Relaxed surfaces of In3Al5O12 (Ia-3d)

Miller indices refer to the conventional cell with roughly a = 12.0 Å. A slab's termination, or an adsorbate's site, needn't be the most stable one. Unless it was free, the lattice is the bulk crystal's, which may come from another functional.

A (100) slab with AlIn5O10 beyond the crystal's formula (Al96In62O238, net moment 1.9 μB), relaxed in r2SCAN:
396
Lattice="11.8337 0 0 0 23.6673 0 0 0 29.1321" pbc="T T F"
O 1.129 0.725 7.197
O 10.85 6.206 7.232
O 10.603 18.527 7.166
O 6.745 5.858 7.349
O 5.997 11.841 7.31
O 6.623 17.712 7.344
O 5.139 23.641 7.307
In 3.066 0.17 7.383
In 8.83 5.88 7.407
O 0.112 11.887 7.373
In 8.693 17.921 7.366
O 1.292 8.418 8.004
O 7.354 9.209 8.043
O 4.623 15.192 8.007
O 10.712 2.691 8.103
O 4.665 3.34 8.085
O 10.582 14.496 8.129
O 1.071 20.402 8.131
O 7.12 21.051 8.055
Al 11.689 7.429 8.262
O 2.088 16.255 8.285
Al 5.864 16.386 8.339
Al 5.875 22.302 8.323
O 9.701 22.294 8.288
O 8.207 1.213 8.424
Al 5.94 4.549 8.367
O 2.136 4.697 8.432
O 3.786 7.172 8.352
Al 6.162 10.46 8.445
O 3.558 18.96 8.419
Al 0.174 1.523 8.464
O 10.525 8.816 8.451
In 0.347 10.288 8.536
O 8.22 12.978 8.487
Al 11.64 13.117 8.521
Al 11.602 19.206 8.465
In 5.858 7.497 8.641
O 4.552 21.204 8.594
In 6.02 1.582 8.67
O 7.245 3.442 8.656
Al 2.999 8.79 8.702
O 4.772 9.431 8.652
In 5.88 13.46 8.68
Al 2.985 14.717 8.739
O 7.147 15.24 8.676
In 5.735 19.341 8.656
Al 8.975 2.82 8.795
In 0.01 4.473 8.776
Al 8.873 14.695 8.773
In 0.056 16.041 8.772
Al 2.829 20.602 8.768
In 11.773 22.104 8.804
Al 3.003 3.138 8.9
Al 8.831 8.785 8.872
O 9.364 16.555 8.894
Al 8.792 20.826 8.852
O 2.335 22.497 8.922
O 9.471 4.659 9.032
O 2.398 10.486 9.025
O 3.72 13.055 9.028
O 3.5 1.316 9.12
O 8.453 7.094 9.119
O 8.284 19.048 9.126
O 1.188 14.065 9.188
O 1.244 2.589 9.395
O 10.555 20.256 9.451
O 0.375 18.001 9.607
O 11.393 0.369 9.666
O 0.196 6.444 9.703
O 5.331 17.358 9.741
O 6.357 23.295 9.715
O 5.463 5.548 9.756
In 2.897 17.569 9.791
In 3.059 5.951 9.903
O 6.587 11.318 9.922
O 10.966 12.165 9.902
In 8.922 23.601 9.863
Al 3.017 11.781 9.983
Al 8.845 17.705 10.136
Al 8.95 5.837 10.241
In 8.809 11.923 10.165
Al 2.931 23.652 10.159
O 2.751 8.26 10.479
O 8.716 9.556 10.463
O 9.087 14.332 10.547
O 3.253 15.354 10.458
O 2.679 20.268 10.524
O 8.455 21.481 10.496
O 9.159 2.435 10.553
O 3.361 3.707 10.567
O 5.644 1.865 10.926
O 6.284 7.814 10.878
O 0.283 10.004 10.907
O 6.163 19.61 10.889
O 11.465 4.24 11.032
O 5.693 13.662 10.956
O 11.576 15.874 10.988
O 0.341 21.944 11.023
O 4.18 11.177 11.223
O 1.78 12.323 11.215
O 7.618 17.076 11.23
O 1.798 0.576 11.349
O 7.702 5.22 11.277
O 10.03 18.169 11.323
O 4.135 23.003 11.251
O 9.999 6.595 11.419
In 1.486 14.572 11.513
Al 0.015 17.734 11.52
Al 5.855 17.733 11.523
Al 5.9 23.639 11.516
Al 0.01 0.062 11.559
In 1.488 3.003 11.609
Al 5.965 5.892 11.55
Al 11.817 6.03 11.563
Al 1.511 8.905 11.556
Al 7.43 8.963 11.605
Al 5.932 11.797 11.593
Al 11.796 11.788 11.573
Al 4.443 14.76 11.598
Al 7.331 20.739 11.591
In 10.346 20.728 11.594
Al 4.487 2.979 11.666
Al 10.37 3.029 11.662
In 4.472 8.865 11.73
Al 10.37 14.789 11.663
O 1.807 17.266 11.724
Al 1.454 20.755 11.653
In 7.421 2.891 11.763
O 1.765 5.456 11.779
In 7.38 14.816 11.779
In 4.385 20.657 11.761
O 10.078 23.15 11.793
O 7.637 0.581 11.893
O 4.241 6.514 11.909
In 10.394 8.963 11.877
O 7.718 12.42 12.001
O 4.192 18.403 11.967
O 10.104 11.147 12.118
O 0.293 19.527 12.112
O 11.527 1.826 12.163
O 0.351 7.762 12.232
O 11.483 13.551 12.228
O 5.626 4.146 12.316
O 6.284 10.068 12.328
O 5.526 15.977 12.256
O 6.205 21.888 12.281
O 8.533 20.09 12.704
O 3.31 2.338 12.804
O 8.524 8.383 12.846
O 2.616 9.524 12.797
O 3.293 14.114 12.771
O 9.255 3.653 12.874
O 9.271 15.452 12.858
O 2.539 21.386 12.884
Al 8.895 0.019 12.97
Al 2.969 5.931 12.979
Al 2.922 17.773 12.985
In 2.964 0.01 13.13
In 2.984 11.816 13.074
In 8.829 17.726 13.057
In 8.85 5.93 13.179
Al 8.889 11.826 13.157
O 5.249 0.382 13.32
O 6.62 6.328 13.32
O 5.28 12.213 13.338
O 6.546 18.114 13.328
O 11.285 5.641 13.425
O 0.647 11.469 13.399
O 11.374 17.391 13.358
O 0.532 23.38 13.424
O 7.112 2.58 13.948
O 1.176 3.294 13.935
O 4.75 8.514 13.923
O 7.099 14.431 13.933
O 10.673 21.029 13.888
O 1.188 15.064 13.959
O 4.678 20.37 13.962
O 9.535 1.211 14.128
O 10.667 9.176 14.09
O 3.533 4.736 14.168
O 2.344 7.1 14.157
O 9.541 13.042 14.234
O 3.489 16.584 14.175
O 2.286 18.953 14.173
O 8.359 22.494 14.161
O 8.265 10.684 14.34
Al 5.954 7.392 14.549
Al 2.992 8.866 14.538
In 0.013 19.192 14.505
Al 5.887 19.223 14.516
Al 8.897 20.702 14.475
In 5.854 22.211 14.527
Al 5.891 1.458 14.551
In 11.828 1.475 14.561
Al 2.958 2.958 14.566
Al 8.875 2.958 14.566
In 5.923 4.442 14.571
Al 0.025 4.459 14.581
In 0.063 7.373 14.605
Al 0.03 10.362 14.616
In 5.904 10.392 14.627
In 0.048 13.276 14.576
Al 5.865 13.331 14.561
Al 2.958 14.792 14.566
Al 8.875 14.792 14.566
Al 0.052 16.254 14.571
In 5.869 16.308 14.556
Al 2.925 20.718 14.594
Al 11.796 22.192 14.583
Al 8.854 8.883 14.657
O 9.486 18.9 14.792
O 8.21 16.542 14.898
O 2.384 1.181 14.964
O 8.216 4.706 15.004
O 9.391 7.09 14.971
O 3.63 10.631 14.96
O 2.428 13 14.957
O 7.084 20.409 15.042
O 3.573 22.484 14.975
O 4.74 2.623 15.197
O 10.638 3.337 15.184
O 7.077 8.555 15.244
O 1.239 9.214 15.17
O 4.729 14.52 15.173
O 10.651 15.153 15.199
O 1.167 21.07 15.209
O 6.466 0.275 15.707
O 5.385 6.205 15.708
O 5.27 18.116 15.733
O 0.667 5.534 15.812
O 11.205 11.471 15.804
O 6.377 12.193 15.774
O 0.637 17.371 15.794
O 11.13 23.256 15.813
In 2.953 5.907 16.002
Al 8.861 17.758 15.975
In 8.9 23.654 15.953
Al 2.995 11.812 16.147
In 8.921 11.858 16.075
In 2.933 17.769 16.058
Al 8.855 5.897 16.162
O 3.378 8.198 16.248
Al 2.948 23.653 16.153
O 8.496 2.264 16.258
O 2.607 3.579 16.328
O 8.48 14.132 16.274
O 3.301 20.06 16.335
O 9.227 21.201 16.286
O 9.218 9.494 16.428
O 2.624 15.47 16.361
O 0.291 1.771 16.816
O 11.466 19.516 16.804
O 11.545 7.696 16.851
O 0.391 13.607 16.876
O 6.267 16.033 16.904
O 5.566 21.822 16.901
O 6.223 4.091 16.969
O 5.624 10.057 17.02
O 7.646 18.437 17.014
O 10.032 17.164 17.131
O 10.113 5.336 17.239
O 1.725 11.182 17.165
O 1.676 23.07 17.223
O 7.673 6.434 17.339
In 7.357 20.621 17.255
O 4.152 0.461 17.353
In 10.329 3.026 17.369
In 1.532 8.927 17.371
O 4.11 12.318 17.408
In 10.37 14.768 17.353
In 1.444 20.719 17.402
Al 1.43 2.937 17.466
In 4.429 2.913 17.523
Al 7.381 2.888 17.47
Al 4.463 8.83 17.479
Al 10.419 8.845 17.541
In 7.405 8.857 17.538
Al 1.474 14.824 17.534
Al 7.38 14.795 17.469
Al 11.819 17.788 17.539
Al 10.321 20.622 17.527
Al 11.785 0.025 17.582
Al 0.017 5.945 17.617
Al 5.907 5.854 17.573
Al 0.062 11.851 17.609
Al 5.902 11.85 17.612
In 4.431 15.012 17.62
Al 5.954 17.796 17.559
Al 4.406 20.679 17.576
Al 5.933 23.554 17.569
O 7.751 22.99 17.713
O 4.119 5.34 17.783
O 7.721 11.416 17.809
O 10.048 0.697 17.855
O 1.782 6.582 17.881
O 10.133 12.508 17.902
O 4.137 17.261 17.917
O 1.737 18.407 17.909
O 6.285 1.677 18.1
O 5.575 7.64 18.109
O 6.175 13.71 18.145
O 0.273 4.052 18.206
O 11.587 9.974 18.243
O 0.224 15.922 18.176
O 5.633 19.58 18.225
O 11.467 21.77 18.254
O 2.556 2.21 18.565
O 8.591 3.482 18.579
O 9.295 8.103 18.636
O 3.238 9.316 18.608
O 8.663 15.252 18.585
O 2.663 14.23 18.674
O 9.034 20.028 18.669
O 3.165 21.324 18.653
Al 8.801 0.079 18.891
Al 2.986 5.932 18.973
Al 8.906 11.879 18.996
In 8.942 17.661 18.968
Al 2.899 17.803 19.149
O 6.784 17.419 19.23
O 11.164 18.267 19.21
In 2.858 23.633 19.229
In 8.829 5.983 19.269
In 3.02 12.015 19.341
O 0.454 0.369 19.376
O 11.393 6.289 19.417
O 0.586 12.226 19.391
O 5.721 23.141 19.429
O 6.358 5.548 19.466
O 5.541 11.584 19.525
O 4.673 3.328 19.737
O 7.195 9.328 19.681
O 4.728 15.519 19.944
O 2.416 4.601 20.012
O 9.467 10.536 20.006
O 9.297 22.49 20.013
O 8.279 1.258 20.1
O 2.197 16.53 20.104
O 3.519 19.098 20.108
Al 2.914 2.779 20.232
O 3.582 7.087 20.21
O 8.386 13.029 20.238
Al 8.776 3.097 20.337
In 5.977 7.48 20.328
Al 8.959 8.758 20.28
Al 8.92 20.8 20.26
In 5.907 1.444 20.356
Al 3.087 8.982 20.365
In 5.861 13.543 20.36
Al 2.932 14.867 20.393
Al 8.878 14.889 20.359
Al 2.918 20.794 20.43
O 10.506 2.474 20.476
In 11.731 4.335 20.462
O 1.365 8.38 20.538
In 0.182 10.243 20.477
O 10.603 14.344 20.456
In 0.036 16.124 20.452
O 1.145 20.153 20.48
In 0.059 22.087 20.491
Al 6.111 16.467 20.612
O 9.531 16.606 20.645
In 5.57 19.296 20.596
O 3.781 1.22 20.7
Al 5.743 4.393 20.668
O 9.543 4.704 20.708
Al 6.148 10.378 20.667
O 2.359 10.624 20.713
Al 11.589 19.124 20.687
O 7.225 20.768 20.681
Al 11.811 1.368 20.765
Al 0.042 7.282 20.809
O 8.049 7.29 20.844
Al 0.053 13.198 20.793
O 3.829 13.329 20.848
O 2.131 22.412 20.78
Al 6.061 22.155 20.87
O 1.252 2.577 21.047
O 7.038 3.225 21.029
O 4.846 9.183 21.001
O 7.169 15.089 21.003
O 10.63 8.533 21.077
O 1.294 14.392 21.125
O 10.396 20.375 21.089
O 4.625 21.166 21.128
In 8.921 0.037 21.725
In 2.851 5.747 21.749
O 11.005 0.059 21.783
O 0.778 5.943 21.826
In 9.057 11.663 21.766
O 11.127 11.872 21.788
O 5.804 17.697 21.759
O 11.754 17.743 21.822
O 4.788 5.192 21.935
O 6.9 23.378 21.9
O 7.147 11.057 21.966

A (100) slab with Al3In5O8 beyond the crystal's formula (Al38In26O92), relaxed in r2SCAN:
156
Lattice="11.8337 0 0 0 11.8337 0 0 0 26.1737" pbc="T T F"
In 5.917 2.958 6.592
In 0 8.875 6.696
O 3.555 2.778 7.409
O 8.278 3.138 7.409
O 2.548 8.823 7.441
O 9.286 8.927 7.441
O 4.812 6.777 7.916
O 7.021 10.973 7.916
O 1.541 0.391 8.053
O 10.292 5.525 8.053
Al 2.89 1.482 8.352
O 11.013 1.71 8.419
O 0.82 4.207 8.419
Al 8.944 4.435 8.352
Al 3.331 7.573 8.362
Al 8.502 10.178 8.362
O 4.133 0.148 8.616
In 8.901 1.58 8.625
In 2.933 4.336 8.625
O 7.701 5.769 8.616
In 9.271 7.299 8.611
In 2.563 10.451 8.611
Al 11.655 0.079 8.738
Al 0.179 5.838 8.738
Al 5.892 0.074 8.786
Al 5.942 5.842 8.786
O 2.121 6.326 8.793
O 9.713 11.425 8.793
O 11.475 7.588 8.855
O 0.358 10.162 8.855
O 6.534 1.687 8.997
O 5.299 4.23 8.997
O 2.41 2.396 9.822
In 0 2.958 9.848
O 9.424 3.521 9.822
O 3.851 8.6 9.822
O 7.982 9.151 9.822
Al 5.917 2.958 10.03
Al 0 8.875 9.978
In 5.917 8.875 10.302
O 0.163 0.461 10.507
O 11.671 5.456 10.507
O 5.777 6.542 10.482
O 6.057 11.209 10.482
O 9.202 7.074 10.916
O 2.632 10.676 10.916
O 8.505 1.191 10.954
O 3.329 4.725 10.954
O 1.236 8.307 11.128
O 10.598 9.444 11.128
O 4.757 2.281 11.222
O 7.076 3.635 11.222
Al 2.968 2.898 11.5
Al 8.866 3.019 11.5
Al 2.971 8.867 11.537
Al 8.862 8.884 11.537
Al 7.337 0.035 11.583
Al 4.497 5.882 11.583
Al 10.416 5.976 11.604
Al 1.418 11.775 11.604
In 10.296 0.075 11.716
In 1.538 5.842 11.716
In 7.439 5.973 11.778
In 4.395 11.777 11.778
O 10.608 2.365 11.85
O 1.225 3.552 11.85
O 7.128 8.279 12.1
O 4.705 9.472 12.1
O 2.586 1.126 12.224
O 9.248 4.791 12.224
O 3.331 7.076 12.187
O 8.502 10.674 12.187
O 6.246 0.612 12.843
O 5.588 5.305 12.843
Al 0 2.958 12.932
O 11.511 6.6 12.853
O 0.323 11.151 12.853
In 5.917 2.958 13.087
In 0 8.875 13.087
Al 5.917 8.875 13.241
O 8.263 2.63 13.33
O 3.57 3.287 13.33
O 9.558 8.553 13.321
O 2.275 9.198 13.321
O 7.749 6.29 13.95
O 4.085 11.461 13.95
O 10.035 0.373 13.986
O 1.799 5.544 13.986
O 0.596 1.747 14.073
O 11.237 4.17 14.073
O 5.324 7.65 14.323
O 6.51 10.101 14.323
In 2.902 1.437 14.395
In 8.932 4.48 14.395
In 3.034 7.338 14.458
In 8.8 10.413 14.458
Al 11.825 0.013 14.636
Al 8.841 1.539 14.59
Al 2.993 4.378 14.59
Al 0.009 5.904 14.636
Al 8.934 7.457 14.57
Al 2.899 10.293 14.57
Al 5.857 0.009 14.674
Al 5.977 5.908 14.674
O 5.24 1.799 14.952
O 6.594 4.118 14.952
O 0.569 7.64 15.046
O 11.265 10.111 15.046
O 7.684 0.37 15.22
O 4.15 5.547 15.22
O 10.033 6.243 15.258
O 1.801 11.507 15.258
O 9.5 2.819 15.692
O 2.334 3.098 15.692
O 8.414 8.712 15.666
O 3.419 9.038 15.666
In 0 2.958 15.872
Al 5.917 2.958 16.144
Al 0 8.875 16.195
In 5.917 8.875 16.326
O 11.558 0.893 16.352
O 0.275 5.024 16.352
O 6.479 6.465 16.352
O 5.354 11.285 16.352
O 7.188 2.341 17.176
O 4.646 3.576 17.176
O 10.546 8.517 17.319
O 1.287 9.234 17.319
Al 3.033 2.933 17.387
Al 8.801 2.984 17.387
O 2.549 6.754 17.38
Al 3.037 8.696 17.436
Al 8.796 9.054 17.436
O 9.284 10.996 17.38
In 4.539 5.942 17.549
In 7.295 11.808 17.549
O 3.107 1.175 17.558
O 8.727 4.742 17.558
In 10.258 6.312 17.563
In 1.576 11.438 17.563
Al 10.531 0.373 17.811
Al 1.302 5.544 17.811
Al 7.393 5.985 17.821
O 4.668 8.055 17.755
O 7.166 9.696 17.755
Al 4.44 11.765 17.821
O 8.484 7.334 18.121
O 3.35 10.417 18.121
O 9.736 1.854 18.257
O 2.098 4.063 18.257
O 0.052 6.327 18.733
O 11.781 11.423 18.733
O 5.737 0.597 18.765
O 6.097 5.32 18.765
In 0 8.875 19.478
In 5.917 2.958 19.582

A (100) slab with Al3In7O10 beyond the crystal's formula (Al98In64O238, net moment 2 μB), relaxed in r2SCAN:
400
Lattice="11.8337 0 0 0 23.6673 0 0 0 29.1321" pbc="T T F"
In 8.728 5.936 6.676
In 3.347 0.051 6.81
In 3.159 11.939 7.148
O 11.199 0.063 7.173
O 6.773 17.616 7.349
O 10.894 17.994 7.277
Al 9.491 0.216 7.38
O 11.187 6.233 7.398
O 5.365 11.805 7.401
In 8.845 17.746 7.412
O 5.618 23.499 7.385
O 6.461 5.658 7.546
O 0.81 12.108 7.526
O 8.489 1.557 7.62
O 7.662 9.733 7.84
O 4.596 3.237 8.02
O 4.647 15.187 8.047
O 1.245 20.316 8.04
O 1.379 8.61 8.053
O 10.649 14.52 8.108
O 7.066 20.896 8.134
O 1.624 1.73 8.156
O 10.777 2.727 8.224
Al 11.824 1.344 8.304
Al 6.154 10.471 8.288
Al 5.943 16.335 8.346
Al 11.701 19.239 8.312
Al 0.037 7.494 8.357
O 8.295 12.958 8.446
O 2.118 16.498 8.421
O 3.763 19.078 8.356
O 8.949 22.625 8.385
O 1.946 4.325 8.521
Al 5.817 4.383 8.536
In 11.701 4.594 8.535
O 3.612 7.056 8.462
O 4.937 9.194 8.511
In 5.856 1.486 8.646
In 5.749 7.24 8.644
O 10.636 8.856 8.574
Al 11.821 13.272 8.565
In 6.011 13.374 8.638
O 10.533 20.578 8.555
Al 6.01 22.271 8.558
Al 2.953 2.789 8.691
Al 8.951 2.925 8.685
Al 3.093 8.754 8.74
Al 8.851 8.851 8.694
In 0.392 10.389 8.655
O 7.205 15.177 8.698
In 5.838 19.266 8.707
In 0.178 22.133 8.69
Al 8.946 14.625 8.809
Al 2.99 14.932 8.835
In 11.819 16.278 8.751
Al 2.916 20.635 8.797
Al 8.759 20.83 8.819
O 9.329 4.663 8.889
O 8.267 7.222 8.902
O 2.692 10.602 8.858
O 3.475 13.144 8.965
O 9.398 16.493 9.042
O 2.298 22.411 8.969
O 3.812 1.094 9.065
O 7.078 3.19 9.096
O 8.478 19.015 9.066
O 4.671 21.295 9.214
O 1.169 14.361 9.331
O 11.333 0.305 9.735
O 11.099 12.09 9.726
O 5.442 17.345 9.728
O 0.27 18.236 9.723
In 2.828 5.72 9.809
O 0.58 6.518 9.787
O 6.498 11.37 9.822
O 5.181 5.334 9.919
Al 8.816 5.937 9.949
In 3.009 17.77 9.88
O 6.637 23.342 9.882
Al 3.029 11.843 10.072
In 8.786 11.817 10.065
Al 2.989 23.62 10.062
Al 8.901 17.738 10.201
In 8.804 23.618 10.284
O 9.152 2.186 10.375
O 8.691 9.552 10.38
O 3.151 3.314 10.485
O 2.82 8.5 10.515
O 3.319 15.451 10.534
O 2.614 20.067 10.504
O 9.126 14.25 10.573
O 8.653 21.286 10.571
O 6.237 7.716 10.847
O 11.518 4.137 10.861
O 0.346 10.017 10.913
O 5.655 13.647 10.92
O 11.445 16.03 11.001
O 6.269 19.533 10.959
O 0.249 21.824 10.995
O 5.637 1.781 11.086
O 10.034 6.569 11.122
O 1.792 0.556 11.242
O 7.664 5.303 11.166
O 1.758 12.328 11.194
O 4.162 11.246 11.271
O 7.691 17.086 11.285
O 4.152 23.056 11.315
O 10.002 18.429 11.375
Al 10.355 2.942 11.478
Al 0.001 5.983 11.472
Al 7.411 8.887 11.478
Al 5.923 11.782 11.545
Al 11.822 11.84 11.54
Al 5.915 17.708 11.546
Al 0.024 0.028 11.555
Al 4.423 2.914 11.638
In 7.373 2.962 11.61
Al 5.87 5.881 11.558
Al 1.531 8.902 11.614
In 1.469 14.814 11.563
Al 4.466 14.754 11.634
Al 11.803 17.813 11.561
Al 1.453 20.701 11.639
In 4.442 20.762 11.586
Al 5.928 -0.002 11.652
In 10.398 8.94 11.705
Al 10.359 14.835 11.664
Al 7.39 20.685 11.666
In 1.462 3.021 11.752
O 1.798 5.338 11.838
In 4.471 8.802 11.797
In 7.399 14.765 11.76
O 1.736 17.214 11.802
O 4.173 18.307 11.842
In 10.345 20.741 11.849
O 10.096 11.215 11.948
O 7.681 12.402 11.936
O 4.221 6.604 12.037
O 10.078 23.112 11.999
O 7.69 0.593 12.067
O 11.508 1.798 12.14
O 0.356 7.725 12.23
O 6.271 10.01 12.218
O 11.523 13.618 12.153
O 6.275 21.893 12.242
O 5.556 4.123 12.289
O 5.595 15.944 12.259
O 0.308 19.544 12.285
O 9.202 3.531 12.691
O 8.547 8.305 12.702
O 3.294 14.1 12.789
O 2.589 21.361 12.797
O 3.322 2.297 12.862
O 2.578 9.536 12.883
O 9.249 15.461 12.87
O 8.486 20.108 12.895
Al 2.963 5.942 13.027
In 8.878 5.914 12.958
Al 2.951 17.736 12.971
In 2.953 0.01 13.097
In 2.948 11.82 13.093
Al 8.896 11.834 13.056
In 8.845 17.75 13.14
Al 8.892 0.009 13.19
O 11.209 5.563 13.259
O 6.585 6.292 13.311
O 0.615 11.512 13.377
O 5.319 12.172 13.353
O 11.237 17.419 13.386
O 6.53 18.085 13.363
O 0.581 23.363 13.407
O 5.33 0.315 13.455
O 1.169 3.298 13.926
O 10.682 9.23 13.926
O 7.104 14.431 13.943
O 1.181 15.127 13.935
O 4.737 20.361 13.887
O 7.12 2.594 14
O 4.739 8.571 14.007
O 10.621 21.072 14.016
O 3.557 16.548 14.148
O 3.553 4.732 14.177
O 2.34 7.117 14.201
O 8.271 10.656 14.198
O 9.534 13.035 14.171
O 2.355 18.909 14.157
O 9.51 1.197 14.311
O 8.268 22.491 14.331
In 5.924 4.44 14.509
Al 11.8 4.46 14.499
In 0.035 7.39 14.519
Al 5.923 7.371 14.525
Al 8.893 8.874 14.487
Al 5.893 19.214 14.547
Al 2.973 20.685 14.514
Al 5.951 1.457 14.633
In 11.827 1.477 14.623
Al 2.958 2.958 14.566
Al 8.875 2.958 14.566
Al 2.944 8.899 14.618
Al 0.024 10.37 14.585
In 5.915 10.386 14.555
In 0.037 13.302 14.566
Al 5.904 13.299 14.567
Al 2.958 14.792 14.566
Al 8.875 14.792 14.566
Al 0.013 16.285 14.565
In 5.88 16.282 14.566
In 0.002 19.198 14.577
Al 8.857 20.71 14.645
In 5.882 22.194 14.613
Al 11.827 22.213 14.607
O 8.24 4.72 14.821
O 9.482 7.093 14.801
O 9.48 18.928 14.934
O 3.577 22.467 14.931
O 2.364 1.185 14.955
O 3.562 10.675 14.976
O 2.36 13.036 14.984
O 8.217 16.55 14.961
O 10.63 3.323 15.132
O 7.13 8.512 15.116
O 1.178 21.014 15.126
O 4.748 2.619 15.206
O 1.18 9.224 15.245
O 4.736 14.457 15.197
O 10.647 15.153 15.189
O 7.069 20.354 15.206
O 0.587 5.602 15.677
O 5.336 6.221 15.725
O 6.514 12.166 15.746
O 11.22 11.499 15.769
O 0.598 17.412 15.779
O 5.302 18.072 15.755
O 11.166 23.292 15.821
O 6.542 0.353 15.873
Al 8.859 5.908 15.942
In 2.963 5.907 16.035
In 8.905 11.835 15.992
In 2.969 17.764 16.039
Al 8.855 17.75 16.076
Al 2.954 23.643 16.105
In 8.872 0.003 16.174
O 9.264 9.476 16.237
Al 2.966 11.848 16.161
O 3.338 20.049 16.249
O 2.595 3.62 16.271
O 3.328 8.223 16.335
O 8.502 14.124 16.262
O 2.623 15.484 16.344
O 8.548 2.386 16.441
O 9.204 21.279 16.43
O 0.361 1.793 16.843
O 5.609 10.04 16.847
O 11.476 7.691 16.89
O 0.322 13.64 16.873
O 11.479 19.574 16.914
O 5.561 21.859 16.902
O 6.243 4.119 16.992
O 6.227 15.966 16.979
O 10.06 5.323 17.065
O 7.672 6.472 17.133
O 1.696 22.98 17.095
O 10.069 17.182 17.196
O 7.655 18.369 17.184
O 4.119 0.579 17.294
In 7.405 8.843 17.283
O 1.744 11.278 17.29
O 4.181 12.37 17.33
In 1.445 20.782 17.335
In 4.454 2.896 17.38
In 10.352 14.819 17.373
In 7.352 20.644 17.427
Al 1.494 3.003 17.494
In 10.378 2.955 17.522
Al 11.822 5.919 17.48
In 1.475 8.822 17.546
Al 4.464 8.883 17.493
Al 10.361 8.899 17.466
Al 7.391 14.749 17.468
Al 1.451 14.83 17.498
Al 4.386 20.682 17.518
Al 0.047 0.036 17.574
Al 5.893 5.889 17.577
Al 5.948 11.772 17.571
Al 0.002 11.876 17.586
In 4.447 14.77 17.569
Al 5.929 17.744 17.592
Al 11.827 17.802 17.587
Al 7.396 2.974 17.654
Al 10.34 20.697 17.654
Al 5.916 23.601 17.66
O 1.765 6.528 17.817
O 7.748 11.155 17.757
O 10.06 12.498 17.848
O 4.125 5.361 17.89
O 4.159 17.256 17.938
O 1.754 18.339 17.861
O 10.087 0.614 17.966
O 0.28 4.136 18.046
O 7.716 23.015 18.01
O 5.668 7.761 18.137
O 6.306 13.554 18.131
O 11.481 10.052 18.173
O 0.262 15.938 18.212
O 5.571 19.567 18.219
O 6.232 1.78 18.271
O 11.514 21.869 18.285
O 2.766 2.603 18.647
O 9.098 8.298 18.561
O 3.303 9.517 18.628
O 2.598 14.134 18.598
O 8.624 15.334 18.559
O 3.097 21.085 18.617
O 8.599 3.731 18.757
In 8.947 5.966 18.848
O 9.059 20.033 18.752
Al 8.849 11.846 18.931
Al 2.928 5.964 19.07
Al 2.888 17.742 19.06
In 8.965 17.767 19.067
O 0.735 0.583 19.213
Al 8.934 23.647 19.183
In 3.089 0.197 19.323
O 11.114 6.242 19.25
In 2.908 11.814 19.252
O 11.253 18.214 19.31
O 5.337 23.066 19.345
O 6.417 5.612 19.397
O 5.647 11.348 19.409
O 0.474 12.239 19.404
O 6.652 17.494 19.406
O 4.748 15.223 19.801
O 1.246 8.289 19.918
O 10.673 2.727 20.037
O 2.105 4.823 20.067
O 9.272 10.57 20.066
O 8.352 13.091 20.09
O 8.422 1.254 20.243
O 3.619 7.173 20.163
O 2.441 16.44 20.167
O 9.483 22.362 20.23
Al 8.992 8.754 20.313
Al 3.001 8.949 20.335
Al 2.927 14.652 20.297
Al 8.804 14.959 20.323
O 3.225 18.982 20.274
Al 8.8 2.991 20.447
Al 2.963 3.128 20.441
In 5.739 7.451 20.442
In 0.079 10.318 20.425
In 5.931 13.307 20.381
O 10.546 14.408 20.434
Al 8.899 20.733 20.438
Al 2.823 20.83 20.392
In 0.061 4.431 20.486
In 11.74 16.21 20.494
In 5.525 19.195 20.477
In 0.168 22.344 20.488
In 6.049 1.323 20.597
Al 0.1 1.534 20.596
O 3.971 1.592 20.612
Al 11.741 7.313 20.574
O 7.217 9.006 20.577
Al 5.929 16.312 20.567
O 0.98 20.39 20.621
O 7.115 20.728 20.558
O 8.802 6.959 20.748
O 3.799 13.086 20.711
O 9.455 16.626 20.686
O 2.305 22.528 20.67
Al 5.926 4.573 20.828
Al 6.049 10.345 20.82
O 2.154 10.506 20.776
Al 11.807 13.249 20.786
Al 11.596 19.113 20.844
Al 5.879 22.09 20.775
O 6.973 3.19 20.908
O 4.293 4.186 20.976
O 10.685 8.689 20.998
O 7.101 15.064 21.025
O 1.321 2.68 21.112
O 4.672 9.268 21.093
O 1.27 14.397 21.085
O 4.538 20.975 21.079
O 10.089 19.851 21.292
O 9.261 4.36 21.512
O 11.289 0.259 21.586
O 5.107 17.476 21.606
O 0.298 6.085 21.747
In 8.905 11.838 21.72
O 0.552 17.779 21.731
O 6.564 23.351 21.735
Al 8.259 5.7 21.752
O 10.977 11.969 21.783
O 6.856 11.59 21.855
O 6.552 5.854 21.959
In 2.758 17.645 21.984
In 2.57 5.866 22.322
In 9.022 23.648 22.456
